Relaxed surfaces of Ti10Ga3Sb3 (Fmm2)

Miller indices refer to the conventional cell with roughly a = 5.2 Å, b = 14.7 Å, c = 14.7 Å. A slab's termination, or an adsorbate's site, needn't be the most stable one. Unless it was free, the lattice is the bulk crystal's, which may come from another functional.

A (001) slab (12 Ga, 12 Sb and 40 Ti atoms), relaxed in r2SCAN with the first 22 atoms held:
64
Lattice="7.7724 0 0 -3.4406 9.7522 0 0 0 27.7739" pbc="T T F"
Ti 1.419 0.5 11.989
Ti 4.633 4.375 11.989
Ti -0.301 5.376 11.989
Ti 2.913 9.251 11.989
Sb -0.861 2.438 12.3
Sb -2.581 7.314 12.3
Ti 4.427 1.562 13.126
Ti 1.624 3.315 13.126
Ti 2.706 6.438 13.126
Ti -0.096 8.191 13.126
Sb 2.262 0.798 14.648
Sb 3.789 4.079 14.648
Sb 0.542 5.674 14.648
Sb 2.069 8.955 14.648
Ti -0.445 1.261 14.772
Ti 6.496 3.616 14.771
Ti -2.165 6.137 14.772
Ti 4.775 8.493 14.771
Ti 4.516 1.594 16.156
Ti 1.536 3.284 16.156
Ti 2.795 6.47 16.156
Ti -0.184 8.16 16.156
Sb 4.628 1.63 7.267
Sb 1.421 3.25 7.265
Sb 2.907 6.506 7.267
Sb -0.3 8.126 7.265
Ti 6.492 3.626 7.649
Ti 4.771 8.503 7.649
Ti -0.442 1.253 7.651
Ti -2.162 6.129 7.651
Ti 2.381 0.851 8.767
Ti 3.669 4.028 8.765
Ti 0.66 5.727 8.767
Ti 1.949 8.905 8.765
Ga 7.77 0.002 9.835
Ga 6.049 4.878 9.835
Ti 5.516 1.939 9.956
Ti 0.536 2.938 9.955
Ti 3.796 6.815 9.956
Ti -1.184 7.814 9.955
Ga 3.886 0.001 10.938
Ga 3.026 2.439 10.939
Ga 2.166 4.877 10.938
Ga 1.306 7.315 10.939
Ga -0.862 2.447 17.084
Ga -2.582 7.323 17.084
Ti 4.71 4.419 17.34
Ti 2.989 9.295 17.34
Ti 1.34 0.492 17.353
Ti -0.38 5.368 17.353
Ga 3.879 0.006 18.199
Ga 3.029 2.454 18.202
Ga 2.158 4.882 18.199
Ga 1.309 7.33 18.202
Ti 5.434 1.901 19.282
Ti 0.607 2.98 19.274
Ti 3.714 6.777 19.282
Ti -1.113 7.856 19.274
Sb 0.005 0.008 19.998
Sb -1.715 4.885 19.998
Ti 2.688 0.963 20.323
Ti 0.968 5.839 20.323
Ti 3.357 3.959 20.35
Ti 1.637 8.835 20.35

A (111) slab (12 Ga, 12 Sb and 40 Ti atoms, net moment 1 μB), relaxed in r2SCAN with the first 32 atoms held:
64
Lattice="7.7428 0 0 -0.8641 7.7242 0 0 0 32.4698" pbc="T T F"
Ti 6.952 3.708 11.975
Sb 1.716 7.693 12.364
Ti 4.001 2.396 12.641
Ga 6.43 1.168 12.771
Ti 2.278 5.033 12.764
Ti 6.952 6.565 12.924
Ga 4.866 4.903 13.151
Ti 1.145 1.986 13.571
Ti 4 7.218 14.244
Sb 0.366 4.4 14.663
Ti 5.917 2.746 14.934
Ti 3.112 4.288 14.998
Ga 7.294 0.398 15.083
Ti 1.144 6.987 15.233
Sb 3.443 1.602 15.476
Ti 5.917 5.562 15.87
Ti 0.936 2.171 16.6
Sb 3.443 6.155 16.989
Ti 5.728 0.858 17.266
Ti 4.005 3.495 17.388
Ga -0.45 7.354 17.396
Ti 0.936 5.027 17.549
Ga 6.593 3.365 17.776
Ti 2.872 0.449 18.196
Ti 5.727 5.68 18.869
Sb 2.093 2.862 19.288
Ti -0.099 1.208 19.559
Ti 4.839 2.75 19.623
Ga 0.414 6.585 19.708
Ti 2.871 5.449 19.858
Sb 5.17 0.064 20.1
Ti -0.099 4.024 20.495
Sb 0.884 1.473 7.659
Ti 5.271 5.206 7.675
Ti 0.392 6.502 8.047
Ga 4.746 2.653 8.072
Ti 2.342 3.931 8.151
Ti 6.152 0.356 8.447
Ga 3.144 6.474 8.522
Ti 7.192 3.545 8.91
Ti 3.12 1.066 9.489
Sb 6.419 5.905 10.164
Ti 4.171 4.284 10.274
Ti 1.387 5.831 10.295
Ga 5.552 1.966 10.456
Ti 0.278 0.801 10.553
Sb 1.719 3.128 10.888
Ti 4.184 7.118 11.226
Ti 2.672 0.639 21.261
Sb 5.151 4.648 21.558
Ga 1.319 5.789 22
Ti 6.591 7.036 21.959
Ti 5.644 1.953 22.102
Ti 2.687 3.456 22.186
Ga 0.51 1.837 22.277
Ti 3.755 6.626 22.969
Ti -0.296 4.154 23.472
Ti 0.678 7.426 23.956
Sb 3.828 1.277 24.129
Ti 6.659 1.233 24.312
Ti 4.553 3.953 24.272
Ga 2.117 5.096 24.392
Ti 1.488 2.575 24.681
Sb 6.026 6.267 24.826

A (010) slab (12 Ga, 12 Sb and 40 Ti atoms), relaxed in r2SCAN with the first 22 atoms held:
64
Lattice="7.7428 0 0 -3.4541 9.7475 0 0 0 27.8764" pbc="T T F"
Ti 2.463 0.871 11.712
Ti 3.498 3.983 11.691
Ti 0.736 5.745 11.712
Ti 1.771 8.857 11.691
Ti -0.342 1.297 13.196
Sb 4.654 1.65 13.196
Ga 1.412 3.244 13.196
Ti -1.176 3.652 13.197
Ti -2.069 6.171 13.196
Sb 2.927 6.524 13.196
Ga -0.315 8.117 13.196
Ti -2.903 8.526 13.197
Ti 2.463 0.871 14.68
Ti 3.498 3.983 14.701
Ti 0.736 5.745 14.68
Ti 1.771 8.857 14.701
Sb 6.004 4.871 15.595
Sb 4.277 9.745 15.595
Ti 0.546 2.937 15.738
Ti -1.181 7.811 15.738
Ti 5.433 1.926 15.831
Ti 3.706 6.799 15.831
Ti 4.183 1.507 7.468
Ti 1.794 3.37 7.498
Ti 2.456 6.381 7.468
Ti 0.067 8.244 7.498
Sb 6.877 2.437 7.881
Sb 5.15 7.311 7.881
Ti 1.482 0.528 8.466
Ti 4.506 4.301 8.459
Ti -0.245 5.401 8.466
Ti 2.779 9.175 8.459
Ga 3.858 0 9.612
Ga 2.983 2.426 9.619
Ga 2.131 4.874 9.612
Ga 1.256 7.3 9.619
Ti 5.49 1.946 10.501
Ti 3.763 6.82 10.501
Ti 0.512 2.934 10.576
Ti -1.216 7.807 10.576
Sb 7.718 0 10.778
Sb 5.991 4.874 10.778
Ga 2.983 2.431 16.9
Ga 2.122 4.863 16.9
Ga 1.256 7.305 16.9
Ga 0.395 9.737 16.9
Ti 4.574 4.362 17.944
Ti 2.847 9.235 17.944
Ti 1.409 0.499 17.983
Ti -0.318 5.373 17.983
Sb -0.861 2.437 18.072
Sb -2.588 7.311 18.072
Ti 4.404 1.559 19.092
Ti 1.594 3.309 19.124
Ti 2.677 6.433 19.092
Ti -0.133 8.183 19.124
Ga 2.249 0.798 20.448
Ti -0.323 1.157 20.359
Ti -1.248 3.771 20.359
Ga 0.522 5.672 20.448
Ti -2.05 6.03 20.359
Ti -2.975 8.645 20.359
Sb 3.75 4.069 20.649
Sb 2.023 8.943 20.649

A (011) slab (12 Ga, 12 Sb and 40 Ti atoms, net moment 4.3 μB), relaxed in r2SCAN with the first 28 atoms held:
64
Lattice="10.3414 0 0 5.172 10.3437 0 0 0 25.0715" pbc="T T F"
Sb 5.171 3.442 10.736
Sb 10.342 3.442 10.736
Ga 7.757 6.853 10.762
Ga 12.928 6.853 10.762
Ti 5.171 0.741 11.276
Ti 10.342 0.741 11.276
Ti 7.757 9.481 11.268
Ti 12.927 9.481 11.268
Ti 2.586 4.404 11.904
Ti 7.757 4.404 11.904
Ti 5.173 5.942 11.949
Ti 10.344 5.942 11.949
Sb 2.586 1.648 12.522
Sb 7.757 1.648 12.522
Sb 5.171 8.634 12.55
Sb 10.342 8.634 12.55
Ti 7.756 7.348 13.392
Ti 12.927 7.348 13.392
Ti 5.171 2.812 13.49
Ti 10.342 2.812 13.49
Ga 3.879 5.104 14.199
Ga 6.464 5.103 14.199
Ga 9.05 5.104 14.199
Ga 11.635 5.103 14.199
Ti 1.249 0.034 14.301
Ti 3.921 0.034 14.302
Ti 6.42 0.034 14.301
Ti 9.092 0.034 14.302
Sb 10.367 6.945 7.249
Sb 5.187 6.883 7.27
Ti 5.19 2.331 8.294
Ti 10.318 2.333 8.287
Ti 7.755 7.892 8.324
Ti 12.947 7.865 8.301
Ga 1.313 0.01 8.986
Ga 9.042 10.338 8.992
Ga 11.649 10.319 8.976
Ga 14.211 10.317 8.983
Ti 3.866 5.225 9.133
Ti 6.536 5.171 9.115
Ti 9.044 5.214 9.078
Ti 11.625 5.209 9.11
Ti 2.602 2.309 9.715
Ti 7.76 2.309 9.688
Ti 5.198 8.102 9.833
Ti 10.328 8.094 9.841
Ti 2.597 2.88 15.061
Ti 7.777 2.88 15.055
Ti 5.166 7.357 15.084
Ti 10.332 7.352 15.072
Ga 5.179 1.731 15.91
Ga 10.353 1.735 15.908
Sb 7.747 8.573 16.084
Sb 12.928 8.57 16.074
Ti 7.708 5.859 16.336
Ti 12.996 5.858 16.337
Ti 5.17 4.326 16.412
Ti 10.344 4.33 16.419
Ti 5.175 9.618 16.787
Ti 10.346 9.6 16.767
Ti 2.603 0.993 16.872
Ti 7.782 0.986 16.868
Sb 7.755 3.646 17.842
Sb 2.566 3.65 17.849

A (151) slab (18 Ga, 18 Sb and 60 Ti atoms, net moment 9.2 μB), relaxed in r2SCAN with the first 32 atoms held:
96
Lattice="7.7428 0 0 3.4246 14.2194 0 0 0 28.8602" pbc="T T F"
Sb 8.595 4.229 12.375
Ga 5.566 1.482 12.55
Ti 7.43 8.599 12.546
Ti 7.425 13.472 12.58
Ti 3.326 5.45 12.708
Ti 9.342 11.156 12.738
Ga 2.275 8.248 12.757
Ti 3.137 2.499 13.25
Ti 4.569 12.653 13.181
Ti 6.088 3.93 13.598
Sb 5.517 6.882 13.578
Ti 8.023 1.583 13.69
Ti 4.361 9.658 13.665
Ti 8.264 6.58 13.759
Ga 9.855 13.613 13.806
Sb 6.867 10.879 13.973
Sb 2.579 0.052 14.887
Ti 1.414 4.422 15.058
Ti 9.152 9.295 15.092
Ga 2.975 11.525 15.062
Ti 5.053 1.274 15.22
Ga 4.002 4.072 15.269
Ti 3.326 6.98 15.25
Ti 6.296 8.477 15.693
Ti 8.288 12.542 15.762
Sb 7.244 2.706 16.09
Ti 3.497 13.973 16.11
Ti 6.088 5.481 16.177
Ti 5.432 11.626 16.202
Ti 2.248 2.403 16.272
Ga 3.839 9.436 16.318
Sb 8.594 6.703 16.486
Sb 5.187 12.325 7.207
Ti 0.74 2.765 7.528
Ga 9.791 10.021 7.601
Ga 3.266 2.308 7.815
Ti 2.744 5.097 7.842
Ti 8.343 7.76 7.779
Ti 7.519 13.723 7.957
Sb 6.428 1.045 8.29
Ti 5.443 6.647 8.287
Ti 7.379 10.827 8.33
Ga 3.076 7.779 8.583
Ti 10.416 12.375 8.619
Ti 1.429 0.659 8.661
Sb 7.788 5.048 8.736
Ti 4.645 9.98 8.701
Ti 5.239 3.781 8.753
Sb 6.802 8.443 9.881
Ti 2.272 3.476 10.025
Ti 5.669 12.781 9.991
Ga 3.851 5.668 10.123
Ti 4.258 1.065 10.196
Ti 9.343 9.569 10.223
Ga 8.302 12.386 10.305
Ti 7.151 2.618 10.597
Ti 9.16 6.704 10.667
Ti 6.342 5.746 11.129
Ti 4.338 8.112 11.079
Sb 3.783 11.059 11.077
Ti 10.387 13.858 11.105
Ga 4.701 3.56 11.328
Ti 6.516 10.75 11.283
Sb 1.731 0.863 11.425
Sb 7.732 10.078 17.423
Ga 4.723 7.358 17.544
Ti 3.125 0.25 17.552
Ti 3.117 5.114 17.629
Ti 10.174 11.329 17.714
Ti 5.059 2.792 17.779
Ga 9.133 14.092 17.767
Ti 8.023 4.295 18.276
Ti 2.284 8.339 18.324
Sb 4.618 12.781 18.544
Ti 7.824 1.303 18.658
Ti 5.227 9.792 18.656
Ga 5.554 5.266 18.754
Ti 7.196 7.42 18.829
Ti 7.372 12.407 18.854
Sb 2.598 2.488 18.999
Ti 4.862 0.896 20.067
Sb 1.771 5.859 20.096
Ti 4.214 7.279 20.143
Ga 6.396 3.1 20.199
Ga 3.08 10.061 20.232
Ti 8.213 10.345 20.168
Ti 10.129 12.827 20.246
Ti 2.087 0.134 20.616
Ti 4.058 4.209 20.604
Ti 6.841 5.722 20.964
Ti 5.347 11.352 20.952
Ti 1.066 3.227 21.106
Ti 9.143 8.277 21.176
Ga 7.428 0.941 21.315
Sb 6.36 8.586 21.365
Sb 7.661 12.829 21.668

A (115) slab (18 Ga, 18 Sb and 60 Ti atoms, net moment 9.6 μB), relaxed in r2SCAN with the first 32 atoms held:
96
Lattice="7.7724 0 0 3.4711 14.2085 0 0 0 28.8139" pbc="T T F"
Sb 1.719 2.102 12.359
Ga 9.937 13.539 12.476
Ti 4.204 3.278 12.617
Ti 8.187 6.545 12.58
Ti 8.309 11.357 12.614
Sb 3.122 6.085 12.712
Ti 2.395 8.992 12.728
Ti 3.999 0.28 13.088
Ti 5.511 10.51 13.121
Ti 7.006 1.775 13.518
Sb 6.369 4.716 13.531
Ti 5.375 7.542 13.596
Ti 4.632 13.629 13.602
Ga 3.024 11.448 13.729
Ti 1.303 4.382 13.874
Ga 7.771 8.739 13.95
Sb 6.91 12.127 14.864
Ga 3.885 9.356 14.981
Ti 2.135 2.361 15.085
Ti 2.257 7.174 15.119
Ti 9.395 13.303 15.122
Sb 4.842 1.901 15.216
Ti 4.116 4.808 15.233
Ti 7.231 6.326 15.625
Ti 9.19 10.305 15.592
Sb 0.317 0.532 16.036
Ti 4.425 11.799 16.022
Ti 7.096 3.358 16.101
Ti 6.352 9.445 16.106
Ga 4.744 7.264 16.233
Ti 3.023 0.199 16.378
Ga 1.719 4.555 16.455
Sb 6.088 10.14 7.163
Sb 4.049 0.233 7.497
Ga 2.904 7.753 7.534
Ti 1.349 0.756 7.691
Ti 1.55 5.313 7.846
Ti 8.384 11.592 7.843
Ti 3.344 3.042 7.864
Ti 8.314 8.692 8.196
Ti 6.437 4.449 8.35
Sb 10.775 12.99 8.329
Ti 3.605 10.107 8.515
Ga 4.008 5.616 8.59
Ti 6.209 1.589 8.693
Ti 5.521 7.816 8.672
Ti 5.714 12.657 8.697
Ga 0.845 2.867 8.918
Sb 7.753 6.359 9.822
Ti 3.099 1.333 10.017
Ti 6.483 10.705 9.956
Ga 4.743 3.497 10.055
Ti 2.512 7.432 10.176
Ti 8.502 13.178 10.153
Sb 9.222 10.269 10.26
Ti 0.316 0.468 10.55
Ti 2.284 4.496 10.54
Ti 5.289 5.966 11.009
Sb 4.658 8.926 11.048
Ti 7.218 3.642 11.089
Ti 3.674 11.756 11.052
Ga 5.596 1.41 11.264
Ti 7.365 8.591 11.371
Ga 6.075 12.919 11.374
Sb 8.615 7.91 17.392
Ga 5.631 5.19 17.459
Ti 7.334 12.348 17.533
Ti 3.94 2.999 17.689
Ti 3.323 9.091 17.656
Sb 10.042 11.925 17.711
Ti 5.844 0.62 17.758
Ti 1.204 2.14 18.224
Ti 3.157 6.092 18.179
Sb 5.481 10.567 18.506
Ti 6.113 7.624 18.602
Ti 4.517 13.404 18.622
Ga 6.455 3.082 18.656
Ti 8.109 5.219 18.757
Ga 3.472 0.295 18.92
Ti 8.206 10.211 18.851
Ti 5.093 5.019 20.038
Ga 7.257 0.956 20.121
Ti 8.977 8.218 20.144
Ti 9.101 13.019 20.085
Sb 2.634 3.644 20.212
Ti 3.216 10.594 20.203
Ti 4.862 1.942 20.365
Sb 3.934 7.823 20.392
Ti 6.392 12.251 20.55
Ti 1.915 0.912 20.894
Ti 7.663 3.616 20.868
Ti 6.353 9.282 20.949
Ti 2.06 6.012 21.236
Sb 7.136 6.426 21.285
Ga 3.905 12.903 21.262
Ga 8.539 10.692 21.379

A (135) slab (18 Ga, 18 Sb and 60 Ti atoms, net moment 0.9 μB), relaxed in r2SCAN with the first 32 atoms held:
96
Lattice="10.671 0 0 -1.2759 11.4941 0 0 0 27.2873" pbc="T T F"
Ti 2.9 11.468 11.86
Ga 8.491 1.444 11.951
Ti 7.821 7.259 12.081
Ga 0.001 10.802 12.15
Ti 6.068 2.612 12.3
Ti 1.346 4.287 12.394
Sb -0.231 6.543 12.512
Ti 5.169 8.902 12.524
Ti 8.723 4.072 12.571
Sb 3.387 6.493 12.552
Ti 1.746 8.792 12.614
Ti 7.775 10.39 12.745
Sb 3.155 2.283 12.973
Ga 6.612 0.071 13.078
Ti 0.243 1.558 13.166
Ti 6.006 5.933 13.172
Ti -0.858 8.724 14.115
Ga 3.457 10.194 14.206
Ti 4.063 4.515 14.336
Ga 6.914 8.058 14.405
Ti 8.259 1.543 14.65
Ti 1.034 11.362 14.555
Ti 4.965 1.328 14.827
Sb -0.371 3.75 14.807
Sb 6.682 3.799 14.767
Ti 1.411 6.158 14.779
Ti 8.659 6.048 14.869
Ti 4.017 7.647 15
Sb 8.792 11.033 15.228
Ga 1.578 8.821 15.334
Ti 2.248 3.189 15.427
Ti 5.88 10.308 15.421
Ga 5.391 7.108 7.483
Ti 6.053 1.626 7.567
Ti 0.544 5.172 7.588
Ga 8.463 4.477 7.717
Sb 1.595 0.483 7.867
Sb 8.491 0.509 7.859
Ti 2.904 8.212 7.935
Ti 3.271 2.851 8.096
Ti 5.422 9.648 8.095
Ti 8.893 9.851 8.177
Ti -0.133 2.679 8.257
Ti 5.749 4.433 8.342
Ga 3.37 5.579 8.333
Sb -0.038 7.741 8.279
Ti 7.793 7.007 8.649
Ti 3.009 11.42 8.588
Ti 7.906 2.645 9.656
Ga 1.579 4.183 9.731
Ti 0.93 10.011 9.765
Ga 5.025 2.04 9.927
Ti 9.811 5.334 9.974
Ti 5.054 6.995 10.146
Ti 10.192 0.135 10.221
Ti 1.823 6.862 10.235
Ti 6.78 0.048 10.316
Sb 7.079 9.198 10.298
Sb 3.535 9.32 10.322
Ti 2.178 1.647 10.443
Sb 6.944 5.039 10.728
Ti -0.912 8.661 10.831
Ga -0.298 2.798 10.873
Ti 3.987 4.324 10.872
Ti 6.052 5.946 16.399
Ga -0.297 7.465 16.419
Ti 0.36 1.739 16.575
Ga 3.15 5.335 16.633
Ti 7.941 8.614 16.853
Ti 3.232 10.287 16.928
Sb 6.522 0.983 17.043
Sb 2.987 1.083 17.018
Ti 4.915 3.353 17.111
Ti 8.282 3.392 17.1
Ti -0.073 10.102 17.138
Ti 0.27 4.945 17.345
Sb 5.051 8.28 17.437
Ga 8.469 6.082 17.544
Ti 9.102 0.399 17.712
Ti 2.147 7.589 17.655
Ti 2.247 3.287 18.625
Ga 10.13 2.616 18.873
Ti 5.753 10.473 18.893
Ga 6.658 4.704 18.961
Ti 4.234 5.838 18.985
Ti -0.568 7.597 19.026
Ti 1.093 0.532 19.162
Ti 4.633 0.523 19.25
Ti 6.881 7.407 19.294
Ti 7.308 2.088 19.421
Sb 1.546 9.758 19.436
Sb 8.47 9.816 19.44
Ti 9.377 4.945 19.682
Ga 4.704 3.094 19.766
Sb 1.475 5.821 19.882
Ti 3.993 8.651 19.905

A (131) slab (12 Ga, 12 Sb and 40 Ti atoms, net moment 5.2 μB), relaxed in r2SCAN with the first 25 atoms held:
64
Lattice="7.7428 0 0 -2.59 10.3519 0 0 0 27.9909" pbc="T T F"
Ti 3.084 9.52 11.433
Sb 0.337 9.769 11.683
Sb 3.414 6.903 12.208
Ti -1.854 8.169 12.18
Ti 1.771 2.13 12.273
Sb 4.278 3.39 12.269
Ga 7.428 0.542 12.812
Ti 4.84 0.831 13.102
Ga -0.478 6.001 13.096
Ti 6.751 3.36 13.535
Ti 1.979 4.919 13.468
Ti 1.116 8.098 13.739
Ti 4.835 5.566 14.252
Ti 1.771 -0.001 14.399
Ti 3.972 8.879 14.39
Ga -1.341 7.722 14.821
Ti 3.947 2.61 14.884
Sb 1.2 2.859 15.134
Ti 6.752 1.259 15.631
Ti 0.044 5.572 15.724
Sb 2.551 6.831 15.72
Sb 1.687 10.345 15.659
Ga 5.7 3.984 16.263
Ga -2.205 9.443 16.547
Ti 3.113 4.272 16.553
Ti -0.158 1.927 7.742
Ti 2.427 3.581 7.713
Ti -2.056 9.188 7.655
Ga 2.256 0.852 7.849
Ti 4.77 6.072 8.045
Sb 1.991 6.43 8.019
Sb 5.19 3.451 8.504
Sb 3.302 10.331 8.727
Ti -0.074 4.782 8.883
Ti 0.836 8.998 8.917
Ga -1.242 7.467 9.492
Ti 3.902 7.711 9.61
Ga 1.274 2.522 9.76
Ti 3.754 1.517 10.041
Ti -1.887 10.255 10.051
Ti 2.868 4.662 10.182
Ti 6.526 2.127 10.751
Ti 5.712 5.388 10.888
Ti 0.919 6.898 10.92
Ga 0.405 4.273 11.418
Ti 5.069 6.753 16.966
Ti 0.25 8.372 16.955
Ti 2.038 1.176 17.234
Ti 3.104 9.048 17.733
Ti 4.82 1.962 17.825
Ti 0.091 3.511 17.894
Ga 7.253 0.885 18.167
Ti 2.245 6.039 18.367
Sb -0.51 6.397 18.723
Ti 5.096 4.666 18.896
Ti -1.673 9.118 19.088
Sb 2.662 3.343 19.175
Sb 0.87 10.294 19.388
Ga 4.116 7.399 19.593
Ti 1.546 7.762 20.003
Ga 6.308 2.523 20.074
Ti 0.954 1.415 20.235
Ti 3.641 10.061 20.251
Ti 0.414 4.404 20.37

A (113) slab (12 Ga, 12 Sb and 40 Ti atoms, net moment 1.7 μB), relaxed in r2SCAN with the first 23 atoms held:
64
Lattice="7.7724 0 0 -2.5798 10.332 0 0 0 28.1996" pbc="T T F"
Ga 4.332 5.198 12.041
Ti -1.044 6.445 11.988
Ti 2.706 0.485 12.071
Sb 5.191 1.689 12.105
Sb -2.038 9.201 12.61
Ga 0.446 4.349 12.891
Ti 3.028 9.442 13.023
Ti -0.096 1.726 13.309
Ti 2.913 3.28 13.254
Ti 2.071 6.435 13.556
Ti 5.751 3.988 13.961
Ti 0.216 8.7 14.239
Ti 4.87 7.134 14.254
Ga -0.415 6.075 14.614
Ti 4.775 0.778 14.687
Sb 2.069 1.192 14.927
Ti 5.008 9.896 15.432
Ti 0.986 3.937 15.516
Sb 3.471 5.14 15.55
Ga 2.611 8.649 15.485
Sb 6.594 2.321 16.054
Ga -1.275 7.801 16.336
Ti 3.887 2.561 16.468
Ti 0.571 0.449 7.63
Ti 3.515 1.918 7.552
Ga 0.465 9.602 7.698
Ti 5.548 4.057 7.89
Sb 2.82 4.671 7.868
Ga 6.044 1.751 8.647
Sb 4.277 8.662 8.571
Ti 0.698 2.993 8.681
Ti 1.848 7.388 8.743
Sb -0.405 5.778 9.082
Ti 4.662 5.965 9.532
Ga 2.213 0.877 9.556
Ti -0.964 8.552 9.763
Ti 2.088 10.122 9.818
Ti 3.81 3.023 10.062
Ti 7.492 0.53 10.494
Ti 1.899 5.269 10.748
Ti 6.619 3.69 10.809
Ga 1.325 2.629 11.217
Ti 3.909 7.681 11.182
Sb 1.181 8.086 11.502
Ti 1.177 6.726 16.737
Ti 5.948 5.169 16.813
Ti 0.396 9.83 17.025
Ti 4.03 7.427 17.524
Ti 1.089 1.817 17.699
Ti 5.718 0.213 17.777
Ga -2.135 9.562 17.987
Ti 3.086 4.299 18.16
Sb 0.35 4.605 18.396
Ga 3.515 1.713 18.803
Ti 5.866 2.961 18.883
Ti -0.807 7.385 18.867
Sb 1.722 8.47 19.225
Sb 4.969 5.678 19.713
Ga 7.414 0.964 19.924
Ti 2.238 5.92 19.886
Ti -0.499 10.22 19.946
Ti 4.432 8.535 20.032
Ti 1.555 2.784 20.204
Ti 4.962 0.526 20.543

A (133) slab (12 Ga, 12 Sb and 40 Ti atoms, net moment 3.4 μB), relaxed in r2SCAN with the first 24 atoms held:
64
Lattice="10.3431 0 0 -5.1491 9.3216 0 0 0 25.9145" pbc="T T F"
Sb 3.441 0.499 10.95
Sb -3.501 6.678 11.001
Ti 0.74 0.198 11.4
Ti 2.2 3.155 11.625
Ti 5.228 4.579 11.741
Ga -0.046 4.673 11.68
Ti 2.199 6.195 11.725
Ti 0.792 9.148 11.961
Ga 6.853 2.635 12.406
Sb 3.484 8.813 12.46
Ti -0.862 2.353 12.827
Ti -2.299 5.29 13.088
Ga -0.045 6.824 13.114
Ti 5.229 6.802 13.224
Ti -2.337 8.292 13.241
Ti 4.405 2.001 13.356
Sb 3.442 4.801 13.819
Sb 1.648 1.658 13.87
Ti 0.74 4.5 14.269
Ti 2.2 7.457 14.494
Ga -0.045 8.975 14.549
Ti 7.348 1.175 14.594
Ti 5.228 8.881 14.61
Ti 5.941 4.128 14.829
Ga 5.144 7.498 7.393
Ti 0.18 7.544 7.515
Ti 2.828 6.389 7.662
Ti 2.824 9.04 7.685
Sb 6.745 2.378 7.907
Ti -0.841 2.866 7.911
Sb -1.668 5.609 7.933
Ti 5.972 5.202 8.591
Ga 0.03 0.39 8.708
Ti -2.866 8.197 8.701
Ti 5.15 0.241 8.793
Ti 2.189 1.947 8.942
Ti 0.741 4.906 9.198
Sb 3.468 4.503 9.573
Ga 1.646 7.751 9.678
Ti 4.31 7.401 9.983
Ti 8.058 1.011 10.154
Ga -0.033 2.511 10.314
Ti 5.257 2.456 10.275
Ti 8.021 3.995 10.264
Ti -0.763 7.01 10.466
Ga -3.477 6.898 15.194
Sb -1.709 3.782 15.316
Ti -0.873 6.654 15.679
Ga 5.112 1.85 15.923
Ti 2.895 0.27 16.004
Ti -0.004 1.811 16.072
Ti 2.822 3.348 16.229
Ti 4.432 6.269 16.207
Sb 1.616 5.93 16.785
Sb 3.448 9.053 16.799
Ti 0.706 8.833 17.04
Ti 7.375 2.351 17.312
Ti 7.317 5.434 17.338
Ti -4.197 8.41 17.406
Ti -0.05 3.924 17.539
Ga 5.139 3.909 17.536
Ga 1.633 1.793 18.01
Ti 4.178 1.368 18.281
Sb -1.556 7.795 18.298
